Relaxed crystal structures

BiPO4 (P21/m), relaxed in r2SCAN+D4:
{"group": "P2_1/m", "cell": {"a": 4.85, "b": 7.083, "c": 4.692, "beta": 96.38}, "sites": [["Bi", "2e", 0.1356, 0.25, 0.1637], ["P", "2e", 0.626, 0.25, 0.6901], ["O", "2e", 0.3215, 0.25, 0.7592], ["O", "2e", 0.6083, 0.25, 0.3623], ["O", "4f", 0.7906, 0.0798, 0.8242]]}

BiCdO2Br (P4mm), relaxed in r2SCAN+rVV10:
{"group": "P4mm", "cell": {"a": 3.98, "c": 6.657}, "sites": [["Bi", "1a", 0, 0, 0.168], ["Cd", "1b", 0.5, 0.5, 0.8527], ["O", "2c", 0.5, 0, 0.0092], ["Br", "1b", 0.5, 0.5, 0.4638]]}

BiOF (Pbcm), relaxed in r2SCAN+D4:
{"group": "Pbcm", "cell": {"a": 6.19, "b": 5.319, "c": 5.291}, "sites": [["Bi", "4d", 0.2077, 0.0124, 0.25], ["O", "4c", -0.0034, 0.25, 0], ["F", "4d", 0.35, 0.4609, 0.25]]}

BiHgO2I (P4mm), relaxed in r2SCAN+D4:
{"group": "P4mm", "cell": {"a": 4.02, "c": 7.217}, "sites": [["Bi", "1a", 0, 0, 0.134], ["Hg", "1b", 0.5, 0.5, 0.8238], ["O", "2c", 0.5, 0, -0.0057], ["I", "1b", 0.5, 0.5, 0.4517]]}

BiCdO2Br (P4mm), relaxed in r2SCAN+D4:
{"group": "P4mm", "cell": {"a": 3.985, "c": 6.678}, "sites": [["Bi", "1a", 0, 0, 0], ["Cd", "1b", 0.5, 0.5, 0.3142], ["O", "2c", 0.5, 0, 0.1579], ["Br", "1b", 0.5, 0.5, 0.702]]}

BiCdO2Br (Amm2), relaxed in r2SCAN+D4:
{"group": "Amm2", "cell": {"a": 4.063, "b": 3.81, "c": 12.895}, "sites": [["Bi", "2a", 0, 0, 0], ["Cd", "2b", 0.5, 0, 0.3313], ["O", "2a", 0, 0, 0.4099], ["O", "2b", 0.5, 0, 0.9287], ["Br", "2b", 0.5, 0, 0.6711]]}

BiCdO2Br (P21/m), relaxed in r2SCAN+D4:
{"group": "P2_1/m", "cell": {"a": 6.375, "b": 4.155, "c": 7.656, "beta": 101.17}, "sites": [["Bi", "2e", 0.1803, 0.25, 0.4036], ["Cd", "2e", 0.1521, 0.25, 0.9056], ["O", "2e", 0.9609, 0.25, 0.5949], ["O", "2e", 0.9881, 0.25, 0.1446], ["Br", "2e", 0.5353, 0.25, 0.8072]]}

Bi2CdZnO4Cl2 (Pm), relaxed in r2SCAN+D4:
{"group": "Pm", "cell": {"a": 5.998, "b": 4.109, "c": 7.4, "beta": 97.67}, "sites": [["Bi", "1a", 0.198, 0, 0.394], ["Zn", "1a", 0.1241, 0, 0.8813], ["O", "1a", 0.9555, 0, 0.6046], ["O", "1a", 1.0127, 0, 0.1278], ["Cl", "1a", 0.4982, 0, 0.8225], ["Bi", "1b", 0.8027, 0.5, 0.6038], ["Cd", "1b", 0.8505, 0.5, 0.0966], ["O", "1b", 0.0382, 0.5, 0.4004], ["O", "1b", 0.0225, 0.5, 0.8503], ["Cl", "1b", 0.477, 0.5, 0.2068]]}

BiHgO2Cl (P21/m), relaxed in r2SCAN+D4:
{"group": "P2_1/m", "cell": {"a": 6.191, "b": 4.217, "c": 7.581, "beta": 100.11}, "sites": [["Bi", "2e", 0.186, 0.25, 0.4064], ["Hg", "2e", 0.1753, 0.25, 0.9151], ["O", "2e", 0.9438, 0.25, 0.5823], ["O", "2e", 0.9892, 0.25, 0.1473], ["Cl", "2e", 0.5321, 0.25, 0.805]]}

Bi2CdZnO4BrCl (Pm), relaxed in r2SCAN+rVV10:
{"group": "Pm", "cell": {"a": 6.129, "b": 4.097, "c": 7.44, "beta": 98}, "sites": [["Bi", "1a", 0.192, 0, 0.394], ["Zn", "1a", 0.1096, 0, 0.8841], ["O", "1a", 0.9578, 0, 0.6064], ["O", "1a", 0.0059, 0, 0.1299], ["Br", "1a", 0.5029, 0, 0.8304], ["Bi", "1b", 0.8053, 0.5, 0.6029], ["Cd", "1b", 0.8429, 0.5, 0.0984], ["O", "1b", 0.0345, 0.5, 0.3994], ["O", "1b", 0.0154, 0.5, 0.8538], ["Cl", "1b", 0.4795, 0.5, 0.2196]]}

BiHgO2Cl (C2/m), relaxed in r2SCAN+D4:
{"group": "C2/m", "cell": {"a": 15.709, "b": 4.279, "c": 6.57, "beta": 102.98}, "sites": [["Bi", "4i", 0.2188, 0, 0.783], ["Hg", "2a", 0, 0, 0], ["Hg", "2c", 0, 0, 0.5], ["O", "4i", 0.2567, 0, 0.1115], ["O", "4i", 0.0779, 0, 0.793], ["Cl", "4i", 0.6064, 0, 0.3247]]}

BiHgO2Cl (C2/c), relaxed in r2SCAN+D4:
{"group": "C2/c", "cell": {"a": 6.005, "b": 11.719, "c": 5.581, "beta": 85.62}, "sites": [["Hg", "4e", 0, 0.0619, 0.25], ["Bi", "4e", 0, 0.4011, 0.25], ["Cl", "4e", 0, 0.7963, 0.25], ["O", "8f", 0.3095, 0.0342, 0.0906]]}
